Relaxed structures from a DFT study of these cases:
- tetrakis(dimethylamido)hafnium adsorbed on a full inhibitor layer of ethanol (bound by EtOH → C2H5O* + ½ H2; 6.7 per nm²) on bare W(110)
- the reaction Hf(NMe2)4 → C8H23HfN4* + H* (by C-H scission; Hf(NMe2)4 = tetrakis(dimethylamido)hafnium) at a full inhibitor layer of ethanol (bound by EtOH → C2H5O* + ½ H2; 6.7 per nm²) on bare W(110)
- the reaction [C2H5O]* + Hf(NMe2)4 → NMe2* + [C2H5O]Hf(NMe2)3 (Hf(NMe2)4 = tetrakis(dimethylamido)hafnium) at a full inhibitor layer of ethanol (bound by EtOH → C2H5O* + ½ H2; 6.7 per nm²) on bare W(110)
- the reaction Hf(NMe2)4 → Hf(NMe2)3* + NMe2* (Hf(NMe2)4 = tetrakis(dimethylamido)hafnium) at a full inhibitor layer of ethanol (bound by EtOH → C2H5O* + ½ H2; 6.7 per nm²) on bare W(110)
- tetrakis(dimethylamido)hafnium adsorbed on a full inhibitor layer of ethanol (bound by EtOH → C2H5O* + ½ H2; 6.7 per nm²), less one molecule per cell, on bare W(110)
- the reaction Hf(NMe2)4 → C8H23HfN4* + H* (by C-H scission; Hf(NMe2)4 = tetrakis(dimethylamido)hafnium) at a full inhibitor layer of ethanol (bound by EtOH → C2H5O* + ½ H2; 6.7 per nm²), less one molecule per cell, on bare W(110)
- the reaction Hf(NMe2)4 → Hf(NMe2)3* + NMe2* (Hf(NMe2)4 = tetrakis(dimethylamido)hafnium) at a full inhibitor layer of ethanol (bound by EtOH → C2H5O* + ½ H2; 6.7 per nm²), less one molecule per cell, on bare W(110)
- the reaction [C2H5O]* + Hf(NMe2)4 → NMe2* + [C2H5O]Hf(NMe2)3 (Hf(NMe2)4 = tetrakis(dimethylamido)hafnium) at a full inhibitor layer of ethanol (bound by EtOH → C2H5O* + ½ H2; 6.7 per nm²), less one molecule per cell, on bare W(110)

They can include metastable forms and reference structures, such as a clean host or a free molecule. Learned potentials proposed many of the starting structures, and made any amorphous part.

A slab (C20H50O10W84), relaxed in r2SCAN+rVV10 with the first 42 atoms held:
164
Lattice="12.9382 0 0 -5.9863 11.47 0 0 0 25" pbc="T T F"
W 3.862 0.273 6
W 11.586 0.819 6
W 6.373 1.365 6
W 1.159 1.912 6
W 8.883 2.458 6
W 3.669 3.004 6
W -1.545 3.55 6
W 6.179 4.096 6
W 0.965 4.643 6
W 8.69 5.189 6
W 3.476 5.735 6
W -1.738 6.281 6
W 5.986 6.827 6
W 0.772 7.374 6
W 8.497 7.92 6
W 3.283 8.466 6
W -1.931 9.012 6
W 5.793 9.558 6
W 0.579 10.104 6
W -4.635 10.651 6
W 3.09 11.197 6
W 0 0 8.235
W 7.724 0.546 8.235
W 2.51 1.092 8.235
W 10.235 1.639 8.235
W 5.021 2.185 8.235
W -0.193 2.731 8.235
W 7.531 3.277 8.235
W 2.317 3.823 8.235
W 10.042 4.37 8.235
W 4.828 4.916 8.235
W -0.386 5.462 8.235
W 7.338 6.008 8.235
W 2.124 6.554 8.235
W -3.09 7.101 8.235
W 4.635 7.647 8.235
W -0.579 8.193 8.235
W 7.145 8.739 8.235
W 1.931 9.285 8.235
W -3.283 9.832 8.235
W 4.441 10.378 8.235
W -0.772 10.924 8.235
W 6.191 4.097 10.445
W 3.867 0.272 10.494
W 11.578 0.817 10.489
W 6.373 1.371 10.46
W 1.16 1.919 10.468
W 8.898 2.475 10.457
W 3.668 3.013 10.506
W -1.543 3.556 10.486
W 0.958 4.645 10.48
W 8.708 5.2 10.48
W 3.483 5.745 10.48
W -1.736 6.28 10.477
W 5.987 6.833 10.462
W 0.761 7.374 10.473
W 8.515 7.924 10.462
W 3.285 8.46 10.478
W -1.933 9.014 10.479
W 5.773 9.531 10.517
W 0.572 10.085 10.463
W -4.64 10.654 10.462
W 3.093 11.174 10.476
W 7.73 0.543 12.519
W 0.069 0.068 12.626
W 2.421 1.035 12.646
W 4.861 4.914 12.618
W 7.307 6.093 12.553
W 2.19 6.502 12.582
W -0.535 8.151 12.638
W 7.118 8.733 12.606
W 10.26 1.63 12.671
W 5.143 2.227 12.665
W -0.282 2.727 12.651
W 7.531 3.223 12.655
W 2.346 3.761 12.691
W 9.98 4.425 12.66
W -0.384 5.455 12.689
W -3.087 7.15 12.695
W 1.916 9.297 12.693
W -3.203 9.857 12.653
W 4.301 10.349 12.73
W -0.799 10.962 12.686
W 4.636 7.679 12.884
O 3.144 5.182 14.079
O 6.554 10.132 14.141
O 10.23 0.293 14.334
O 5.099 0.912 14.304
O 2.629 2.344 14.283
O 8.572 4.025 14.321
O -3.366 8.522 14.347
O -0.148 4.093 14.354
O 0.619 8.761 14.363
H 7.129 5.484 14.732
O 4.852 7.533 14.798
H 8.275 0.135 14.97
H 6.886 1.512 15.137
H 1.704 7.187 15.102
H 0.932 1.677 15.217
H -2.034 4.252 15.198
C 8.082 5.068 15.161
H 8.815 5.873 15.199
H -0.032 7.057 15.313
H -1.552 8.921 15.257
H -4.728 10.47 15.285
C 9.287 0.24 15.399
C 0.807 7.759 15.365
C 7.178 10.146 15.443
C 5.895 1.158 15.46
C 1.908 2.095 15.493
C -1.038 3.863 15.455
C 3.086 5.216 15.52
C -2.597 8.736 15.53
H -1.148 2.782 15.583
H 9.261 2.361 15.681
H 4.213 3.414 15.695
H 4.76 9.356 15.677
H 0.378 10.568 15.696
H 2.972 0.27 15.835
H 2.096 4.858 15.808
H 3.175 6.257 15.817
H 7.198 9.112 15.803
H 5.162 4.898 15.862
C 4.431 8.335 15.871
H 3.337 8.366 15.9
H 12.36 0.59 15.997
H 5.438 1.984 16.011
H 1.731 3.046 15.993
H -2.352 6.657 16.025
H -2.967 9.652 16.005
H 3.471 10.791 15.968
C 4.213 4.419 16.109
C 9.383 1.459 16.281
C 0.006 11.39 16.307
C 2.665 1.154 16.397
C 6.495 11.067 16.428
H 7.091 3.705 16.511
C -2.722 7.575 16.489
C 7.779 4.552 16.551
H -0.381 5.568 16.619
C -0.556 4.5 16.742
H 5.513 10.713 16.734
H -0.97 11.108 16.707
H 10.345 1.496 16.797
H 3.558 1.622 16.809
H -3.763 7.421 16.784
C 0.924 8.317 16.77
H 1.696 9.084 16.841
H 8.594 1.438 17.037
H 8.699 4.23 17.043
H 6.677 0.073 17.146
H 0.361 4.038 17.111
H -0.015 8.754 17.109
H 2.03 0.849 17.231
H 4.119 4.365 17.197
H 7.323 5.345 17.15
C 4.99 7.84 17.191
H 6.081 7.801 17.157
H 7.114 11.141 17.325
H 4.626 6.839 17.431
H -2.137 7.765 17.392
H -1.324 4.373 17.511
H 1.188 7.501 17.451
H 4.696 8.513 18.001

A slab (C28H74HfN4O10W84, net moment 1 μB), relaxed in r2SCAN+rVV10 with the first 42 atoms held:
201
Lattice="12.9382 0 0 -5.9863 11.47 0 0 0 30" pbc="T T F"
W 3.862 0.273 6
W 11.586 0.819 6
W 6.373 1.365 6
W 1.159 1.912 6
W 8.883 2.458 6
W 3.669 3.004 6
W -1.545 3.55 6
W 6.179 4.096 6
W 0.965 4.643 6
W 8.69 5.189 6
W 3.476 5.735 6
W -1.738 6.281 6
W 5.986 6.827 6
W 0.772 7.374 6
W 8.497 7.92 6
W 3.283 8.466 6
W -1.931 9.012 6
W 5.793 9.558 6
W 0.579 10.104 6
W -4.635 10.651 6
W 3.09 11.197 6
W 0 0 8.235
W 7.724 0.546 8.235
W 2.51 1.092 8.235
W 10.235 1.639 8.235
W 5.021 2.185 8.235
W -0.193 2.731 8.235
W 7.531 3.277 8.235
W 2.317 3.823 8.235
W 10.042 4.37 8.235
W 4.828 4.916 8.235
W -0.386 5.462 8.235
W 7.338 6.008 8.235
W 2.124 6.554 8.235
W -3.09 7.101 8.235
W 4.635 7.647 8.235
W -0.579 8.193 8.235
W 7.145 8.739 8.235
W 1.931 9.285 8.235
W -3.283 9.832 8.235
W 4.441 10.378 8.235
W -0.772 10.924 8.235
W 6.19 4.103 10.442
W 3.868 0.275 10.49
W 11.579 0.821 10.489
W 6.374 1.382 10.459
W 1.16 1.915 10.474
W 8.898 2.482 10.459
W 3.669 3.015 10.508
W -1.541 3.555 10.49
W 0.956 4.641 10.478
W 8.707 5.199 10.485
W 3.479 5.742 10.478
W -1.732 6.279 10.478
W 5.991 6.836 10.475
W 0.757 7.37 10.472
W 8.519 7.927 10.476
W 3.273 8.459 10.458
W -1.931 9.015 10.479
W 5.77 9.536 10.512
W 0.567 10.088 10.458
W -4.642 10.648 10.466
W 3.088 11.186 10.463
W 7.729 0.557 12.515
W 0.077 0.044 12.649
W 2.427 1.028 12.638
W 4.871 4.934 12.618
W 7.277 6.092 12.593
W 2.184 6.48 12.573
W 7.136 8.764 12.637
W 10.261 1.615 12.678
W 5.154 2.233 12.67
W -0.267 2.717 12.654
W 7.541 3.255 12.668
W 2.351 3.762 12.702
W 9.984 4.42 12.665
W -0.375 5.435 12.695
W -3.036 7.135 12.691
W -0.518 8.147 12.65
W 1.915 9.317 12.664
W -3.172 9.852 12.661
W 4.298 10.347 12.664
W -0.79 10.961 12.677
W 4.591 7.718 12.895
H 7.477 7.392 13.893
O 3.186 5.169 14.096
O 6.747 10.142 14.241
O 10.32 0.224 14.308
O 5.162 0.897 14.3
O 2.703 2.333 14.263
O -3.248 8.513 14.344
O 8.643 3.91 14.355
O -0.099 4.076 14.359
O 0.722 8.713 14.351
O 4.726 7.541 14.774
H 7.256 5.339 14.943
H 7.044 1.338 15.025
H 2.091 7.364 15.054
H 2.446 11.342 15.055
H -1.975 4.221 15.227
H -1.417 8.894 15.233
H 1.052 1.637 15.255
C 8.207 4.894 15.301
H 8.945 5.695 15.341
H 0.398 6.889 15.255
C 1.094 7.733 15.324
H -4.51 10.678 15.274
C 9.449 0.074 15.426
C 6.036 1.097 15.406
C 2.022 2.084 15.499
C -0.974 3.842 15.474
C 3.206 5.176 15.541
C -2.46 8.711 15.517
C 7.443 10.252 15.489
H -1.072 2.76 15.607
H 9.282 2.184 15.694
H 4.305 3.345 15.658
H 5.298 4.8 15.729
H 0.342 10.483 15.695
H 5.168 9.227 15.785
H 3.139 0.29 15.85
H 5.698 1.989 15.941
H 2.229 4.825 15.877
H 3.325 6.21 15.856
H 7.597 9.242 15.879
H 12.426 0.607 16.024
H 1.83 3.038 15.987
H -2.213 6.628 15.965
C 4.833 8.213 15.993
H -2.821 9.622 16.009
H 3.768 10.649 15.976
C 4.356 4.354 16.056
C 9.483 1.301 16.302
C 0.076 11.353 16.295
C 2.834 1.182 16.397
H 6.759 7.356 16.429
C -2.574 7.534 16.456
H 3.838 8.284 16.457
C 6.702 11.122 16.482
H 7.276 3.472 16.629
H -0.308 5.556 16.62
C 7.99 4.296 16.672
C 1.119 8.277 16.737
H 10.452 1.416 16.79
H 3.733 1.679 16.756
C -0.477 4.487 16.752
H -3.608 7.375 16.774
H 1.825 9.103 16.837
H 5.781 10.664 16.841
H -0.894 11.173 16.761
C 5.8 7.512 16.927
H 6.807 0.001 17.087
H 8.717 1.236 17.079
H 8.929 3.919 17.083
H 0.448 4.031 17.11
H 0.136 8.627 17.052
H 4.351 4.32 17.151
H 5.42 6.541 17.25
H 2.243 0.891 17.267
H 7.605 5.062 17.351
H 1.428 7.475 17.414
H -1.972 7.704 17.353
H -5.601 11.306 17.351
H -1.235 4.364 17.532
H 5.961 8.118 17.823
H 5.4 2.2 18.073
H 3.551 7.632 18.657
H 3.371 5.876 18.761
H 6.884 2.598 18.942
H 3.198 3.086 19.005
C 5.825 2.365 19.072
H 7.677 7.582 19.304
C 3.47 6.788 19.358
H 9.241 4.207 19.525
H -3.539 6.855 19.493
H 5.745 1.413 19.618
C 8.325 6.771 19.601
N 5.15 3.437 19.768
H 2.534 6.927 19.923
C 3.737 3.167 19.961
N 7.765 5.623 20.081
N 4.621 6.714 20.227
H 4.946 8.802 20.329
C 8.71 4.565 20.416
H 3.572 2.229 20.512
H 3.261 3.972 20.536
Hf 5.835 5.135 20.628
H 8.186 3.711 20.863
C 4.79 7.935 20.99
H 9.451 4.911 21.147
H 5.664 7.869 21.647
H 3.917 8.153 21.622
N 5.944 4.833 22.644
H 4.703 3.143 22.75
H 7.252 6.461 22.91
C 5.265 3.809 23.408
C 6.711 5.715 23.5
H 5.977 3.191 23.977
H 4.56 4.239 24.136
H 7.46 5.159 24.085
H 6.072 6.253 24.218

A slab (C28H74HfN4O10W84), relaxed in r2SCAN+rVV10 with the first 42 atoms held:
201
Lattice="12.9382 0 0 -5.9863 11.47 0 0 0 30" pbc="T T F"
W 3.862 0.273 6
W 11.586 0.819 6
W 6.373 1.365 6
W 1.159 1.912 6
W 8.883 2.458 6
W 3.669 3.004 6
W -1.545 3.55 6
W 6.179 4.096 6
W 0.965 4.643 6
W 8.69 5.189 6
W 3.476 5.735 6
W -1.738 6.281 6
W 5.986 6.827 6
W 0.772 7.374 6
W 8.497 7.92 6
W 3.283 8.466 6
W -1.931 9.012 6
W 5.793 9.558 6
W 0.579 10.104 6
W -4.635 10.651 6
W 3.09 11.197 6
W 0 0 8.235
W 7.724 0.546 8.235
W 2.51 1.092 8.235
W 10.235 1.639 8.235
W 5.021 2.185 8.235
W -0.193 2.731 8.235
W 7.531 3.277 8.235
W 2.317 3.823 8.235
W 10.042 4.37 8.235
W 4.828 4.916 8.235
W -0.386 5.462 8.235
W 7.338 6.008 8.235
W 2.124 6.554 8.235
W -3.09 7.101 8.235
W 4.635 7.647 8.235
W -0.579 8.193 8.235
W 7.145 8.739 8.235
W 1.931 9.285 8.235
W -3.283 9.832 8.235
W 4.441 10.378 8.235
W -0.772 10.924 8.235
W 3.296 8.473 10.443
W 3.85 0.273 10.462
W 11.58 0.817 10.502
W 6.373 1.38 10.462
W 1.164 1.918 10.482
W 8.885 2.476 10.487
W 3.676 3.013 10.491
W -1.567 3.524 10.486
W 6.196 4.132 10.454
W 0.978 4.623 10.466
W 8.698 5.204 10.474
W 3.491 5.746 10.478
W -1.738 6.268 10.463
W 5.99 6.831 10.462
W 0.772 7.377 10.454
W 8.497 7.892 10.506
W -1.93 9.008 10.478
W 5.784 9.539 10.51
W 0.573 10.112 10.466
W -4.637 10.638 10.47
W 3.099 11.222 10.473
W 2.218 6.52 12.546
W 7.658 0.629 12.646
W 2.499 1.006 12.611
W 4.963 2.287 12.618
W -0.174 2.684 12.636
W 7.436 3.308 12.56
W 4.854 5.02 12.614
W -0.376 5.465 12.559
W 7.09 8.75 12.61
W 1.948 9.307 12.59
W 4.305 10.418 12.643
W -0.775 10.928 12.622
W 0.098 0.03 12.652
W 10.069 4.38 12.675
W -3.052 7.079 12.668
W -0.469 8.137 12.653
W -3.129 9.822 12.671
W 10.17 1.646 12.81
W 2.212 3.801 12.873
W 7.339 6.034 12.861
W 4.629 7.743 12.889
O 3.21 5.154 14.141
O 3.405 2.099 14.245
O 6.487 0.02 14.306
O 0.818 8.771 14.314
O 6.899 10.097 14.26
O 10.422 0.102 14.411
O 10.244 3.148 14.415
O -3.155 8.388 14.351
N 0.633 3.591 14.496
H 0.175 5.713 14.535
O 7.335 6.15 14.804
O 4.547 7.785 14.815
H 1.706 6.998 14.873
H -4.2 10.482 15.047
C 0.042 4.766 15.122
H -1.264 8.763 15.086
H 4.021 0.414 15.242
H 0.889 1.604 15.157
H 2.556 11.454 15.238
H 5.611 1.622 15.28
H 8.443 3.628 15.312
C 1.488 7.996 15.29
H 2.335 0.762 15.391
C 6.397 0.877 15.433
C 3.315 1.232 15.404
C 0.373 2.515 15.426
H -1.008 4.606 15.37
C -2.211 8.326 15.421
H 3.52 10.021 15.397
C -5.164 10.088 15.382
H 7.314 1.463 15.51
H -0.7 2.313 15.514
C 9.353 3.044 15.518
H 5.08 3.853 15.469
H 9.183 5.695 15.549
H 2.459 8.453 15.477
C 3.565 11.111 15.452
H 9.046 2.005 15.616
C 3.323 5.08 15.578
H 5.404 5.567 15.648
H -2.039 7.264 15.636
H 7.938 9.049 15.655
C 8.257 6.21 15.848
H 5.435 9.301 15.821
H 2.616 4.322 15.919
H 6.251 7.747 15.932
C 5.269 8.229 15.932
C 4.739 4.766 15.962
H 3.023 6.048 15.983
H 8.535 7.255 16.004
H 0.588 5.008 16.056
H 12.583 0.203 16.237
H 0.697 2.85 16.515
H -0.173 7.253 16.465
C 0.738 7.834 16.592
H -2.756 10.106 16.553
H -0.677 10.92 16.641
C 7.255 10.874 16.57
C 6.211 0.061 16.694
C -2.621 9.035 16.706
H 10.573 0.982 16.808
C 3.512 1.882 16.753
C 10.014 3.487 16.806
H 10.26 4.548 16.79
H 1.074 10.858 16.82
C 9.989 0.067 16.85
H 4.491 2.337 16.876
H 2.75 2.644 16.944
H 10.942 2.94 16.98
H 4.82 4.637 17.044
H 7.385 4.617 17.046
H 0.477 8.8 17.026
C 7.692 5.66 17.148
H -3.534 8.634 17.15
H -4.858 11.32 17.133
H 1.388 7.308 17.299
C 4.56 7.965 17.251
H 3.594 8.473 17.303
H 6.692 10.238 17.253
H 4.61 10.777 17.338
H 4.399 6.899 17.42
H -1.815 8.901 17.433
H 9.115 0.256 17.481
H 3.398 1.1 17.511
H 6.823 6.237 17.467
H 6.15 0.71 17.572
H 9.347 3.299 17.651
H 8.449 5.724 17.935
H 5.181 8.341 18.071
H -1.896 5.935 18.234
H -0.139 5.994 18.21
Hf 0.77 3.521 18.893
C -1.002 5.797 18.858
H 12.448 0.071 18.98
H 11.721 1.671 19
H 4.42 4.618 19.118
H 3.662 3.028 19.157
N -0.926 4.461 19.413
H 3.052 6.628 19.443
C -0.498 1.023 19.52
N 0.827 1.627 19.548
N 2.336 4.642 19.475
C 3.643 4.022 19.614
H -1.013 6.572 19.639
H -4.07 11.293 19.552
H 9.942 4.213 19.739
H 1.36 6.449 19.934
C 2.349 5.994 19.999
C 1.81 0.748 20.136
H 2.786 1.232 20.185
C -2.041 4.159 20.279
H 12.053 0.843 20.533
H 10.995 3.159 20.703
H 3.927 3.918 20.67
H -2.095 4.873 21.113
H 2.656 6.007 21.054
H 1.527 0.459 21.158

A slab (C28H74HfN4O10W84), relaxed in r2SCAN+rVV10 with the first 42 atoms held:
201
Lattice="12.9382 0 0 -5.9863 11.47 0 0 0 30" pbc="T T F"
W 3.862 0.273 6
W 11.586 0.819 6
W 6.373 1.365 6
W 1.159 1.912 6
W 8.883 2.458 6
W 3.669 3.004 6
W -1.545 3.55 6
W 6.179 4.096 6
W 0.965 4.643 6
W 8.69 5.189 6
W 3.476 5.735 6
W -1.738 6.281 6
W 5.986 6.827 6
W 0.772 7.374 6
W 8.497 7.92 6
W 3.283 8.466 6
W -1.931 9.012 6
W 5.793 9.558 6
W 0.579 10.104 6
W -4.635 10.651 6
W 3.09 11.197 6
W 0 0 8.235
W 7.724 0.546 8.235
W 2.51 1.092 8.235
W 10.235 1.639 8.235
W 5.021 2.185 8.235
W -0.193 2.731 8.235
W 7.531 3.277 8.235
W 2.317 3.823 8.235
W 10.042 4.37 8.235
W 4.828 4.916 8.235
W -0.386 5.462 8.235
W 7.338 6.008 8.235
W 2.124 6.554 8.235
W -3.09 7.101 8.235
W 4.635 7.647 8.235
W -0.579 8.193 8.235
W 7.145 8.739 8.235
W 1.931 9.285 8.235
W -3.283 9.832 8.235
W 4.441 10.378 8.235
W -0.772 10.924 8.235
W 0.776 7.381 10.449
W 3.288 8.473 10.444
W 3.858 0.284 10.457
W 11.583 0.815 10.499
W 6.377 1.381 10.46
W 1.168 1.917 10.483
W 8.887 2.47 10.484
W 3.677 3.02 10.493
W -1.562 3.521 10.482
W 6.195 4.133 10.456
W 0.976 4.625 10.47
W 8.691 5.192 10.454
W 3.491 5.749 10.488
W -1.737 6.28 10.472
W 5.993 6.831 10.472
W 8.495 7.886 10.489
W -1.923 9.019 10.48
W 5.783 9.537 10.508
W 0.573 10.104 10.483
W -4.634 10.644 10.467
W 3.097 11.214 10.473
W 2.189 6.551 12.545
W 2.521 1.013 12.618
W 4.971 2.296 12.625
W -0.167 2.691 12.647
W 7.444 3.322 12.56
W 4.85 5.023 12.628
W -0.374 5.468 12.566
W -3.069 7.013 12.596
W 7.124 8.754 12.617
W 1.913 9.301 12.622
W -3.126 9.844 12.621
W 4.314 10.407 12.632
W -0.743 10.997 12.624
W 0.116 0.027 12.654
W 7.681 0.625 12.654
W 10.079 4.365 12.673
W -0.5 8.153 12.738
W 10.193 1.633 12.792
W 2.214 3.807 12.867
W 7.346 6.063 12.866
W 4.621 7.757 12.888
O 3.214 5.167 14.137
O -2.306 8.294 14.083
O 6.51 0.062 14.34
O 3.441 2.094 14.251
O 6.998 10.06 14.285
O 10.505 0.08 14.384
O 10.369 3.098 14.39
O 0.788 8.791 14.39
N 0.647 3.538 14.488
H 0.199 5.668 14.516
O 7.282 6.352 14.819
O 4.559 7.828 14.802
H 1.615 6.97 14.885
H -4.005 10.292 14.899
C 0.039 4.716 15.096
H 4.177 0.45 15.241
H 1.001 1.585 15.176
H 7.442 1.589 15.34
H 5.727 1.749 15.266
H 8.544 3.405 15.262
H -1.017 4.555 15.304
C 1.509 7.981 15.313
C -4.958 9.899 15.296
H 8.696 0.119 15.356
H 2.471 0.694 15.419
C 6.522 1.01 15.406
C 3.424 1.22 15.416
H 2.52 8.378 15.384
H 3.539 10.068 15.431
C 0.513 2.492 15.506
C 9.513 2.966 15.518
H 5.11 3.927 15.495
C -2.328 7.99 15.486
H 8.105 8.827 15.465
C 3.696 11.149 15.485
C 3.317 5.103 15.581
H 8.983 5.581 15.619
H -1.668 7.126 15.627
H 9.337 1.912 15.701
H -0.546 2.263 15.669
H 5.376 5.655 15.705
H -3.338 7.673 15.743
H 5.453 9.37 15.765
H 2.623 4.332 15.919
C 7.929 5.718 15.885
H 6.234 7.813 15.942
C 5.265 8.309 15.92
H -0.929 9.541 15.892
H 7.496 4.717 16.018
C 4.735 4.824 15.993
H 2.99 6.065 15.973
H 0.541 4.968 16.057
H -2.601 9.991 16.24
C -1.876 9.182 16.29
H 0.21 0.089 16.392
H 0.922 2.847 16.479
H 10.314 4.645 16.636
C -5.305 10.599 16.595
H -0.039 7.361 16.724
C 0.923 7.87 16.703
C 10.281 0.055 16.834
C 6.455 0.332 16.761
H 10.829 0.993 16.769
C 3.614 1.885 16.76
C 10.085 3.589 16.775
H 1.235 11.027 16.825
H 4.598 2.329 16.882
H -0.497 11.337 16.948
H 2.866 2.65 16.965
H 11 3.09 17.102
H 4.786 4.674 17.076
C 7.805 6.442 17.222
H 8.14 7.481 17.178
C 4.529 8.09 17.229
H 0.816 8.848 17.172
H 6.952 10.006 17.207
H -4.402 10.774 17.188
H 4.982 10.767 17.202
H 1.608 7.276 17.315
H 3.599 8.66 17.281
H -1.74 8.909 17.34
H 4.297 7.037 17.386
H 3.506 1.107 17.524
H 6.641 1.067 17.55
H 9.486 0.177 17.577
H 9.348 3.504 17.58
H 6.776 6.437 17.585
H 8.423 5.921 17.959
H 5.167 8.415 18.058
H -1.668 6.802 18.368
H -0.281 0.877 18.494
H 1.297 1.627 18.698
H -1.679 5.065 18.655
H 4.397 5.384 19.136
C -1.46 6.033 19.126
C 0.333 1.453 19.196
Hf 0.834 4.333 19.206
H 2.865 6.228 19.324
H 10.655 1.991 19.403
N -0.304 2.71 19.544
H 4.477 2.932 19.51
H 0.125 8.179 19.483
N -0.083 6.083 19.586
N 2.772 4.156 19.719
C 3.483 5.423 19.743
H -2.177 6.168 19.95
H 0.519 0.825 20.08
C 11.319 2.51 20.109
H 3.043 2.127 20.171
C 3.603 3.063 20.166
C 0.244 7.349 20.195
H 10.861 3.466 20.369
H 1.275 7.353 20.551
H 3.769 5.717 20.763
H 11.367 1.902 21.023
H -0.408 7.557 21.055
H 3.979 3.236 21.184

A slab (C28H74HfN4O10W84, net moment 1 μB), relaxed in r2SCAN+rVV10 with the first 42 atoms held:
201
Lattice="12.9382 0 0 -5.9863 11.47 0 0 0 30" pbc="T T F"
W 3.862 0.273 6
W 11.586 0.819 6
W 6.373 1.365 6
W 1.159 1.912 6
W 8.883 2.458 6
W 3.669 3.004 6
W -1.545 3.55 6
W 6.179 4.096 6
W 0.965 4.643 6
W 8.69 5.189 6
W 3.476 5.735 6
W -1.738 6.281 6
W 5.986 6.827 6
W 0.772 7.374 6
W 8.497 7.92 6
W 3.283 8.466 6
W -1.931 9.012 6
W 5.793 9.558 6
W 0.579 10.104 6
W -4.635 10.651 6
W 3.09 11.197 6
W 0 0 8.235
W 7.724 0.546 8.235
W 2.51 1.092 8.235
W 10.235 1.639 8.235
W 5.021 2.185 8.235
W -0.193 2.731 8.235
W 7.531 3.277 8.235
W 2.317 3.823 8.235
W 10.042 4.37 8.235
W 4.828 4.916 8.235
W -0.386 5.462 8.235
W 7.338 6.008 8.235
W 2.124 6.554 8.235
W -3.09 7.101 8.235
W 4.635 7.647 8.235
W -0.579 8.193 8.235
W 7.145 8.739 8.235
W 1.931 9.285 8.235
W -3.283 9.832 8.235
W 4.441 10.378 8.235
W -0.772 10.924 8.235
W 3.294 8.472 10.444
W 3.851 0.274 10.463
W 11.579 0.816 10.497
W 6.374 1.38 10.463
W 1.165 1.916 10.476
W 8.885 2.477 10.486
W 3.678 3.012 10.494
W -1.567 3.525 10.481
W 6.196 4.13 10.455
W 0.978 4.624 10.464
W 8.697 5.206 10.474
W 3.491 5.744 10.479
W -1.739 6.27 10.462
W 5.99 6.83 10.464
W 0.77 7.375 10.455
W 8.496 7.893 10.507
W -1.931 9.008 10.478
W 5.783 9.537 10.512
W 0.573 10.111 10.468
W -4.636 10.638 10.471
W 3.098 11.222 10.473
W 0.097 0.039 12.643
W 7.664 0.629 12.645
W 2.504 1.006 12.615
W 4.967 2.285 12.624
W -0.182 2.691 12.628
W 7.439 3.305 12.562
W 4.851 5.018 12.616
W -0.375 5.466 12.561
W 2.22 6.516 12.551
W 7.091 8.756 12.615
W 1.948 9.3 12.591
W 4.302 10.419 12.643
W -0.777 10.925 12.621
W 10.072 4.381 12.675
W -3.053 7.078 12.668
W -0.47 8.135 12.656
W -3.129 9.822 12.672
W 10.18 1.647 12.814
W 2.209 3.787 12.868
W 7.337 6.037 12.86
W 4.628 7.745 12.894
O 3.204 5.146 14.137
O 3.421 2.105 14.243
O 6.49 0.013 14.29
O -3.167 8.394 14.341
O 0.81 8.752 14.314
O 6.895 10.111 14.254
O 10.425 0.106 14.403
O 10.265 3.156 14.408
N 0.619 3.522 14.469
H 0.207 5.658 14.512
O 7.333 6.189 14.792
O 4.557 7.806 14.81
H 1.714 6.983 14.857
H -4.209 10.5 15.046
H 0.865 1.54 15.102
C 0.047 4.71 15.096
H -1.273 8.75 15.082
H 8.552 0.006 15.24
H 4.053 0.43 15.242
H 5.649 1.608 15.302
H 8.483 3.666 15.322
H -1.009 4.57 15.325
C 1.468 7.965 15.294
H 2.374 0.798 15.446
C 6.426 0.852 15.436
C 3.359 1.252 15.426
C -2.229 8.336 15.422
H 3.518 10.036 15.403
C -5.17 10.099 15.382
H 7.352 1.425 15.509
C 0.473 2.473 15.484
C 9.392 3.083 15.533
H 5.103 3.896 15.478
H 2.423 8.44 15.513
C 3.571 11.127 15.455
C 3.307 5.064 15.579
H 9.169 5.721 15.559
H 7.934 9.059 15.646
H 9.08 2.047 15.655
H -0.591 2.314 15.685
H 5.369 5.619 15.668
H -2.078 7.275 15.654
H 5.44 9.32 15.822
H 2.624 4.28 15.905
C 8.241 6.23 15.855
C 5.256 8.253 15.944
C 4.728 4.795 15.972
H 0.572 4.953 16.035
H 2.969 6.017 15.988
H 8.512 7.272 16.034
H 6.23 7.756 15.971
H 12.548 0.184 16.249
H 0.953 2.752 16.436
H -0.203 7.153 16.422
H -2.755 10.144 16.515
C 0.695 7.749 16.577
H -0.658 10.892 16.627
C 7.253 10.882 16.576
C 6.244 0.01 16.679
C -2.631 9.075 16.69
C 9.998 0.087 16.849
H 10.555 1.02 16.812
C 3.606 1.897 16.772
C 10.067 3.549 16.808
H 10.312 4.611 16.79
H 1.092 10.783 16.772
H 4.591 2.345 16.866
H 2.856 2.645 17.025
H 10.996 3.007 16.983
H 7.358 4.612 17.011
H 0.413 8.698 17.035
H 4.803 4.661 17.055
C 7.66 5.654 17.135
H -3.545 8.692 17.146
H -4.858 11.365 17.104
C 4.509 8.01 17.242
H 1.336 7.205 17.279
H 3.567 8.562 17.281
H 6.736 10.243 17.293
H 4.642 10.813 17.33
H 4.292 6.953 17.394
H -1.826 8.948 17.418
H 9.122 0.246 17.485
H 3.53 1.1 17.518
H 6.785 6.221 17.456
H 6.212 0.637 17.573
H 9.405 3.365 17.658
H 8.406 5.708 17.93
H 5.127 8.347 18.08
H -2.289 6.513 18.424
H 12.415 0.876 18.693
H -0.585 6.814 18.751
H 4.028 5.465 19.058
H 11.556 2.327 19.193
C -1.52 6.47 19.211
H 1.879 0.624 19.322
H 3.291 3.895 19.363
C -0.595 1.624 19.493
Hf 0.468 4.316 19.506
H 2.705 7.525 19.486
N 0.67 2.313 19.697
H 9.523 4.602 19.673
C 3.359 4.923 19.74
N -1.367 5.131 19.746
N 2.047 5.54 19.801
H -1.798 7.197 19.989
C 1.717 1.4 20.085
H 2.661 1.927 20.233
C 2.121 6.928 20.201
H 1.122 7.364 20.269
H 12.001 1.113 20.405
C 10.364 4.655 20.38
H 3.846 4.889 20.726
H 10.515 3.659 20.802
H 1.472 0.883 21.024
H 10.057 5.319 21.201
H 2.598 7.036 21.185
